Relaxed structures from a DFT study of interstitial H at the Lomer edge dislocation in Ge (Fd-3m)

They can include metastable forms and reference structures, such as a clean host or a free molecule. Learned potentials proposed many of the starting structures, and made any amorphous part.

The defect in the dipole's cell (Ge560H, net moment 1 μB), relaxed in r2SCAN:
561
Lattice="19.962 -20.1924 -2.0262 19.9653 20.1924 1.9898 0 0 16.0607" pbc="T T T"
Ge 20.045 -18.036 -0.018
Ge 18.167 -16.55 -0.018
Ge 22.15 -16.592 -0.021
Ge 20.488 -12.271 -0.019
Ge 24.5 -12.273 -0.024
Ge 16.586 -12.209 -0.014
Ge 12.653 -12.091 -0.013
Ge 26.57 -10.851 -0.025
Ge 10.643 -10.763 -0.011
Ge 14.658 -10.767 -0.014
Ge 18.559 -10.791 -0.016
Ge 22.499 -10.821 -0.022
Ge 8.649 -6.772 -0.008
Ge 12.644 -6.771 -0.012
Ge 16.521 -6.608 -0.014
Ge 20.399 -6.487 -0.019
Ge 24.434 -6.45 -0.024
Ge 28.571 -6.317 -0.027
Ge 32.674 -6.323 -0.03
Ge 10.646 -5.475 -0.01
Ge 6.785 -5.265 -0.008
Ge 14.509 -5.265 -0.012
Ge 18.358 -5.056 -0.017
Ge 22.343 -5.03 -0.02
Ge 26.416 -4.963 -0.025
Ge 34.824 -4.959 -0.032
Ge 30.63 -4.795 -0.028
Ge 9.397 -1.313 -0.01
Ge 11.887 -1.313 -0.01
Ge 5.637 -0.822 -0.004
Ge 15.639 -0.82 -0.016
Ge 28.222 -0.802 -0.025
Ge 1.606 -0.746 -0.002
Ge 19.652 -0.741 -0.018
Ge 23.633 -0.689 -0.02
Ge 37.495 -0.692 -0.036
Ge 33.39 -0.56 -0.032
Ge 19.684 -19.444 1.99
Ge 22.332 -15.158 1.987
Ge 18.353 -15.132 1.99
Ge 20.392 -13.699 1.988
Ge 24.423 -13.74 1.984
Ge 16.519 -13.578 1.995
Ge 10.645 -9.427 1.997
Ge 14.661 -9.426 1.993
Ge 18.561 -9.396 1.991
Ge 22.501 -9.368 1.985
Ge 26.573 -9.347 1.982
Ge 30.613 -9.342 1.98
Ge 8.632 -8.103 1.999
Ge 12.657 -8.102 1.995
Ge 16.586 -7.98 1.993
Ge 20.491 -7.916 1.989
Ge 24.505 -7.92 1.984
Ge 28.588 -7.834 1.982
Ge 10.647 -4.174 1.998
Ge 6.872 -3.904 2
Ge 14.423 -3.903 1.996
Ge 18.177 -3.638 1.99
Ge 22.173 -3.592 1.985
Ge 26.3 -3.497 1.98
Ge 34.959 -3.497 1.976
Ge 30.671 -3.307 2.018
Ge 8.874 -2.6 1.998
Ge 12.419 -2.6 1.997
Ge 5.194 -2.219 2.003
Ge 16.099 -2.216 1.991
Ge 20.055 -2.15 1.987
Ge 24.088 -2.094 1.982
Ge 28.358 -2.072 2.047
Ge 37.153 -2.111 1.972
Ge 32.992 -1.975 1.981
Ge 8.273 1.97 2.001
Ge 13.009 1.971 1.995
Ge 4.104 2.112 2.005
Ge 17.17 2.118 1.992
Ge 21.181 2.171 1.995
Ge 36.058 2.221 1.973
Ge 28.816 2.56 1.971
Ge 32.385 2.615 1.988
Ge 10.64 3.238 1.999
Ge 6.301 3.494 2.001
Ge 14.976 3.499 1.996
Ge 19.08 3.611 1.993
Ge 23.007 3.717 2.022
Ge 26.827 3.902 1.976
Ge 34.387 3.915 1.982
Ge 30.581 4.157 1.974
Ge 8.62 7.824 1.999
Ge 12.671 7.824 1.997
Ge 16.752 7.921 1.994
Ge 20.755 7.937 1.991
Ge 24.665 7.985 1.985
Ge 28.595 8.106 1.981
Ge 10.646 9.33 1.998
Ge 14.684 9.34 1.995
Ge 18.747 9.381 1.992
Ge 22.692 9.404 1.986
Ge 26.591 9.428 1.983
Ge 24.738 13.585 1.984
Ge 16.833 13.74 1.994
Ge 20.863 13.702 1.989
Ge 22.901 15.136 1.987
Ge 18.923 15.16 1.99
Ge 25.052 2.323 2.052
Ge 20.046 -18.036 3.997
Ge 22.151 -16.592 3.994
Ge 18.169 -16.549 3.997
Ge 20.488 -12.271 3.996
Ge 24.5 -12.273 3.991
Ge 16.587 -12.208 4.002
Ge 12.653 -12.092 4
Ge 26.569 -10.85 3.99
Ge 10.644 -10.763 4.005
Ge 14.657 -10.768 4
Ge 18.56 -10.79 4
Ge 22.499 -10.821 3.993
Ge 8.649 -6.772 4.007
Ge 12.644 -6.772 4.003
Ge 16.52 -6.609 4.001
Ge 20.399 -6.487 3.994
Ge 24.433 -6.453 3.991
Ge 28.565 -6.32 3.993
Ge 32.682 -6.338 4.001
Ge 10.646 -5.475 4.005
Ge 6.785 -5.264 4.007
Ge 14.508 -5.265 4.003
Ge 18.356 -5.057 3.998
Ge 22.342 -5.029 3.993
Ge 26.408 -4.96 3.991
Ge 34.822 -4.959 3.984
Ge 30.641 -4.824 4.013
Ge 9.4 -1.312 4.005
Ge 11.892 -1.312 4.005
Ge 5.637 -0.822 4.011
Ge 15.652 -0.821 3.999
Ge 1.605 -0.746 4.013
Ge 19.683 -0.745 3.996
Ge 23.72 -0.69 3.994
Ge 37.494 -0.692 3.98
Ge 27.849 -0.564 3.98
Ge 33.393 -0.555 3.986
Ge 7.865 0.554 4.009
Ge 13.423 0.555 4.002
Ge 3.761 0.694 4.013
Ge 17.525 0.698 3.997
Ge 21.562 0.755 3.995
Ge 25.59 0.83 3.982
Ge 35.619 0.824 3.982
Ge 29.369 1.309 3.993
Ge 31.86 1.313 3.986
Ge 10.643 4.774 4.006
Ge 6.434 4.956 4.009
Ge 14.849 4.96 4.003
Ge 18.91 5.044 4.001
Ge 22.859 5.107 4.025
Ge 26.749 5.266 3.986
Ge 34.473 5.272 3.989
Ge 30.599 5.467 3.981
Ge 8.592 6.306 4.007
Ge 12.693 6.307 4.005
Ge 16.82 6.457 4.003
Ge 20.831 6.528 4.012
Ge 24.733 6.612 3.992
Ge 28.609 6.777 3.99
Ge 32.598 6.766 3.981
Ge 14.69 10.842 4.003
Ge 18.754 10.829 4.001
Ge 22.695 10.798 3.994
Ge 26.593 10.768 3.991
Ge 24.669 12.215 3.992
Ge 16.753 12.275 4.002
Ge 20.766 12.276 3.996
Ge 12.679 12.354 4.007
Ge 19.106 16.593 3.998
Ge 23.086 16.553 3.995
Ge 21.209 18.038 3.995
Ge 19.683 -19.444 6.005
Ge 22.333 -15.158 6.002
Ge 18.354 -15.132 6.005
Ge 20.393 -13.698 6.003
Ge 24.423 -13.74 5.999
Ge 16.517 -13.58 6.009
Ge 10.646 -9.426 6.013
Ge 14.659 -9.429 6.009
Ge 18.562 -9.395 6.006
Ge 22.5 -9.368 6.001
Ge 26.57 -9.348 5.999
Ge 30.61 -9.341 5.997
Ge 8.633 -8.102 6.014
Ge 12.658 -8.102 6.011
Ge 16.585 -7.982 6.008
Ge 20.491 -7.915 6.003
Ge 24.503 -7.92 5.999
Ge 28.584 -7.834 5.999
Ge 10.646 -4.174 6.013
Ge 6.872 -3.903 6.015
Ge 14.422 -3.904 6.011
Ge 18.173 -3.64 6.005
Ge 22.156 -3.598 6.002
Ge 26.269 -3.497 5.997
Ge 34.953 -3.496 5.991
Ge 30.617 -3.25 5.994
Ge 8.874 -2.598 6.013
Ge 12.418 -2.601 6.012
Ge 5.193 -2.219 6.018
Ge 16.098 -2.218 6.007
Ge 20.049 -2.152 6.004
Ge 24.071 -2.109 6.002
Ge 37.149 -2.11 5.987
Ge 28.238 -1.975 5.996
Ge 32.98 -1.973 5.992
Ge 8.274 1.97 6.016
Ge 13.015 1.97 6.01
Ge 4.105 2.111 6.02
Ge 17.184 2.114 6.005
Ge 21.203 2.16 6.004
Ge 25.156 2.224 5.997
Ge 36.061 2.222 5.99
Ge 28.833 2.599 5.998
Ge 32.381 2.601 5.995
Ge 10.643 3.237 6.013
Ge 6.302 3.494 6.016
Ge 14.985 3.495 6.009
Ge 19.098 3.605 6.005
Ge 23.076 3.65 6.002
Ge 26.833 3.908 5.996
Ge 34.383 3.906 5.993
Ge 30.606 4.173 5.994
Ge 8.62 7.824 6.015
Ge 12.67 7.824 6.013
Ge 16.752 7.922 6.01
Ge 20.752 7.942 6.016
Ge 24.669 7.984 5.999
Ge 28.597 8.107 5.998
Ge 10.646 9.331 6.015
Ge 14.683 9.341 6.012
Ge 18.744 9.385 6.014
Ge 22.694 9.404 6.001
Ge 26.592 9.43 5.999
Ge 24.739 13.586 5.999
Ge 16.831 13.743 6.008
Ge 20.864 13.703 6.005
Ge 22.902 15.136 6.002
Ge 18.923 15.16 6.005
Ge 20.046 -18.036 8.012
Ge 22.151 -16.592 8.009
Ge 18.169 -16.549 8.012
Ge 20.488 -12.27 8.012
Ge 24.499 -12.274 8.007
Ge 16.588 -12.207 8.014
Ge 12.653 -12.093 8.021
Ge 26.568 -10.853 8.005
Ge 10.644 -10.763 8.02
Ge 14.657 -10.768 8.018
Ge 18.561 -10.789 8.014
Ge 22.498 -10.821 8.009
Ge 8.648 -6.772 8.022
Ge 12.643 -6.772 8.019
Ge 16.518 -6.61 8.016
Ge 20.396 -6.489 8.011
Ge 24.428 -6.453 8.007
Ge 28.559 -6.311 8.004
Ge 32.665 -6.315 8.001
Ge 10.645 -5.475 8.021
Ge 6.785 -5.264 8.022
Ge 14.508 -5.265 8.018
Ge 18.355 -5.057 8.013
Ge 22.336 -5.031 8.01
Ge 26.4 -4.959 8.006
Ge 34.817 -4.956 7.999
Ge 30.612 -4.782 8.002
Ge 9.4 -1.311 8.021
Ge 11.892 -1.312 8.02
Ge 5.637 -0.822 8.026
Ge 15.654 -0.821 8.015
Ge 1.605 -0.746 8.028
Ge 19.687 -0.745 8.013
Ge 23.726 -0.692 8.01
Ge 37.493 -0.692 7.995
Ge 27.83 -0.559 8.006
Ge 33.389 -0.555 7.999
Ge 7.865 0.554 8.024
Ge 13.425 0.555 8.017
Ge 3.761 0.694 8.028
Ge 17.529 0.697 8.013
Ge 21.569 0.751 8.01
Ge 25.6 0.827 8.008
Ge 35.617 0.823 7.996
Ge 29.363 1.308 8.003
Ge 31.856 1.312 8.002
Ge 10.645 4.772 8.02
Ge 6.434 4.956 8.024
Ge 14.855 4.956 8.017
Ge 18.919 5.037 8.011
Ge 22.897 5.064 8.01
Ge 26.746 5.269 8.005
Ge 34.471 5.268 8
Ge 30.608 5.475 8.002
Ge 8.593 6.304 8.022
Ge 12.696 6.304 8.019
Ge 16.828 6.452 8.015
Ge 20.856 6.5 8.011
Ge 24.735 6.614 8.006
Ge 28.611 6.774 8.004
Ge 32.605 6.773 8
Ge 14.692 10.837 8.024
Ge 18.747 10.839 8.014
Ge 22.698 10.798 8.008
Ge 26.594 10.77 8.006
Ge 24.669 12.217 8.007
Ge 12.683 12.346 8.029
Ge 16.748 12.281 8.016
Ge 20.767 12.276 8.011
Ge 19.103 16.594 8.013
Ge 23.085 16.553 8.01
Ge 21.207 18.038 8.01
Ge 19.684 -19.444 10.02
Ge 22.332 -15.158 10.018
Ge 18.353 -15.132 10.021
Ge 20.392 -13.698 10.019
Ge 24.423 -13.74 10.014
Ge 16.519 -13.577 10.022
Ge 10.645 -9.427 10.028
Ge 14.661 -9.426 10.025
Ge 18.561 -9.396 10.023
Ge 22.5 -9.368 10.017
Ge 26.571 -9.348 10.011
Ge 30.611 -9.342 10.007
Ge 8.632 -8.103 10.03
Ge 12.657 -8.103 10.026
Ge 16.586 -7.98 10.024
Ge 20.49 -7.916 10.021
Ge 24.503 -7.92 10.014
Ge 28.584 -7.835 10.008
Ge 10.646 -4.174 10.028
Ge 6.872 -3.903 10.03
Ge 14.422 -3.904 10.026
Ge 18.173 -3.64 10.02
Ge 22.156 -3.598 10.019
Ge 26.269 -3.497 10.014
Ge 34.952 -3.495 10.006
Ge 30.617 -3.25 10.01
Ge 8.874 -2.598 10.028
Ge 12.419 -2.6 10.028
Ge 5.193 -2.219 10.033
Ge 16.099 -2.218 10.023
Ge 20.049 -2.153 10.021
Ge 24.071 -2.109 10.018
Ge 37.149 -2.11 10.002
Ge 28.238 -1.975 10.015
Ge 32.98 -1.972 10.006
Ge 8.274 1.97 10.031
Ge 13.015 1.97 10.024
Ge 4.104 2.111 10.036
Ge 17.184 2.114 10.021
Ge 21.202 2.161 10.016
Ge 25.156 2.224 10.018
Ge 36.061 2.222 10.004
Ge 28.833 2.599 10.008
Ge 32.381 2.601 10.009
Ge 10.643 3.237 10.028
Ge 6.302 3.494 10.031
Ge 14.984 3.495 10.025
Ge 19.097 3.606 10.021
Ge 23.076 3.65 10.018
Ge 26.833 3.908 10.013
Ge 34.383 3.906 10.007
Ge 30.606 4.173 10.01
Ge 8.62 7.822 10.029
Ge 12.671 7.822 10.026
Ge 16.757 7.916 10.022
Ge 20.752 7.942 10.006
Ge 24.669 7.984 10.015
Ge 28.597 8.107 10.011
Ge 10.646 9.329 10.027
Ge 14.69 9.331 10.024
Ge 18.745 9.384 10.014
Ge 22.695 9.403 10.015
Ge 26.592 9.43 10.012
Ge 24.738 13.586 10.014
Ge 16.828 13.743 10.025
Ge 20.862 13.703 10.019
Ge 22.901 15.136 10.017
Ge 18.92 15.16 10.02
Ge 20.045 -18.036 12.028
Ge 18.167 -16.55 12.028
Ge 22.15 -16.592 12.025
Ge 20.488 -12.271 12.027
Ge 24.499 -12.273 12.022
Ge 16.586 -12.209 12.031
Ge 12.653 -12.091 12.035
Ge 26.569 -10.851 12.02
Ge 10.643 -10.763 12.036
Ge 14.658 -10.767 12.033
Ge 18.559 -10.791 12.03
Ge 22.498 -10.821 12.024
Ge 8.649 -6.773 12.037
Ge 12.644 -6.771 12.034
Ge 16.52 -6.608 12.032
Ge 20.399 -6.487 12.028
Ge 24.433 -6.453 12.023
Ge 28.566 -6.32 12.014
Ge 32.682 -6.339 12
Ge 10.645 -5.475 12.036
Ge 6.784 -5.265 12.037
Ge 14.508 -5.265 12.033
Ge 18.357 -5.056 12.029
Ge 22.342 -5.03 12.028
Ge 26.408 -4.96 12.02
Ge 34.823 -4.962 12.01
Ge 30.641 -4.825 11.991
Ge 9.4 -1.312 12.036
Ge 11.892 -1.312 12.035
Ge 5.637 -0.822 12.041
Ge 15.652 -0.821 12.03
Ge 1.605 -0.746 12.043
Ge 19.683 -0.745 12.029
Ge 23.72 -0.689 12.025
Ge 37.494 -0.692 12.01
Ge 27.849 -0.564 12.032
Ge 33.392 -0.555 12.011
Ge 7.865 0.554 12.039
Ge 13.422 0.556 12.032
Ge 3.761 0.694 12.043
Ge 17.525 0.698 12.029
Ge 21.561 0.756 12.025
Ge 25.59 0.83 12.034
Ge 35.619 0.824 12.011
Ge 29.369 1.309 12.012
Ge 31.86 1.314 12.017
Ge 10.643 4.773 12.036
Ge 6.434 4.956 12.039
Ge 14.85 4.959 12.031
Ge 18.912 5.042 12.025
Ge 22.859 5.106 11.995
Ge 26.75 5.266 12.024
Ge 34.474 5.273 12.011
Ge 30.599 5.466 12.024
Ge 8.591 6.305 12.037
Ge 12.693 6.306 12.033
Ge 16.822 6.454 12.031
Ge 20.831 6.528 12.011
Ge 24.733 6.611 12.022
Ge 28.609 6.777 12.018
Ge 32.598 6.766 12.02
Ge 14.693 10.836 12.026
Ge 18.754 10.828 12.027
Ge 22.696 10.798 12.022
Ge 26.593 10.768 12.021
Ge 24.669 12.215 12.021
Ge 12.684 12.345 12.024
Ge 16.753 12.274 12.029
Ge 20.766 12.275 12.025
Ge 19.103 16.594 12.028
Ge 23.085 16.553 12.025
Ge 21.207 18.038 12.025
Ge 19.684 -19.444 14.035
Ge 22.332 -15.158 14.033
Ge 18.352 -15.132 14.036
Ge 20.391 -13.699 14.034
Ge 24.423 -13.74 14.029
Ge 16.517 -13.579 14.039
Ge 10.645 -9.426 14.043
Ge 14.661 -9.426 14.04
Ge 18.561 -9.396 14.038
Ge 22.501 -9.368 14.032
Ge 26.573 -9.347 14.028
Ge 30.613 -9.342 14.024
Ge 8.632 -8.103 14.045
Ge 12.657 -8.102 14.041
Ge 16.587 -7.98 14.039
Ge 20.491 -7.916 14.035
Ge 24.505 -7.92 14.03
Ge 28.588 -7.834 14.024
Ge 10.647 -4.174 14.043
Ge 6.872 -3.904 14.045
Ge 14.423 -3.903 14.041
Ge 18.178 -3.637 14.036
Ge 22.172 -3.592 14.035
Ge 26.3 -3.497 14.031
Ge 34.961 -3.499 14.019
Ge 30.673 -3.308 13.986
Ge 8.873 -2.6 14.043
Ge 12.419 -2.6 14.043
Ge 5.194 -2.219 14.049
Ge 16.099 -2.216 14.039
Ge 20.055 -2.149 14.038
Ge 24.087 -2.093 14.037
Ge 28.358 -2.073 13.964
Ge 37.153 -2.112 14.017
Ge 32.993 -1.978 14.016
Ge 8.273 1.97 14.047
Ge 13.009 1.971 14.039
Ge 17.171 2.117 14.034
Ge 21.182 2.17 14.026
Ge 36.058 2.221 14.02
Ge 25.053 2.323 13.964
Ge 28.817 2.56 14.035
Ge 32.385 2.616 14.015
Ge 10.64 3.238 14.043
Ge 6.301 3.494 14.047
Ge 14.976 3.498 14.038
Ge 19.082 3.61 14.034
Ge 23.008 3.716 13.998
Ge 26.828 3.902 14.033
Ge 34.388 3.915 14.019
Ge 30.581 4.157 14.031
Ge 8.62 7.824 14.044
Ge 12.67 7.824 14.041
Ge 16.751 7.921 14.038
Ge 20.755 7.937 14.03
Ge 24.665 7.985 14.028
Ge 28.595 8.106 14.027
Ge 10.645 9.33 14.042
Ge 14.683 9.341 14.039
Ge 18.746 9.381 14.036
Ge 22.692 9.404 14.03
Ge 26.591 9.428 14.028
Ge 24.738 13.585 14.029
Ge 16.833 13.74 14.037
Ge 20.863 13.702 14.034
Ge 22.901 15.135 14.032
Ge 18.923 15.159 14.035
Ge 4.104 2.112 14.051
H 26.682 0.107 16.038
Ge 13.414 0.556 16.048
Ge 17.505 0.702 16.043
Ge 21.516 0.766 16.042
Ge 35.617 0.82 16.027
Ge 25.244 1.078 16.039
Ge 29.427 1.277 16.033
Ge 31.899 1.338 16.032
Ge 14.849 4.958 16.047
Ge 18.911 5.043 16.043
Ge 22.872 5.089 16.04
Ge 26.741 5.271 16.035
Ge 34.471 5.27 16.03
Ge 30.6 5.468 16.033
Ge 12.693 6.307 16.049
Ge 16.82 6.456 16.046
Ge 20.84 6.516 16.042
Ge 24.728 6.616 16.037
Ge 28.608 6.775 16.035
Ge 32.599 6.768 16.031
Ge 14.689 10.842 16.048
Ge 18.752 10.83 16.044
Ge 22.695 10.797 16.038
Ge 26.592 10.768 16.036
Ge 24.668 12.215 16.037
Ge 16.752 12.276 16.046
Ge 20.766 12.275 16.041
Ge 12.679 12.354 16.047
Ge 19.106 16.593 16.043
Ge 23.086 16.553 16.04
Ge 21.209 18.038 16.041
Ge 7.864 0.554 16.054
Ge 3.761 0.694 16.058
Ge 10.643 4.773 16.051
Ge 6.434 4.956 16.054
Ge 8.591 6.306 16.052
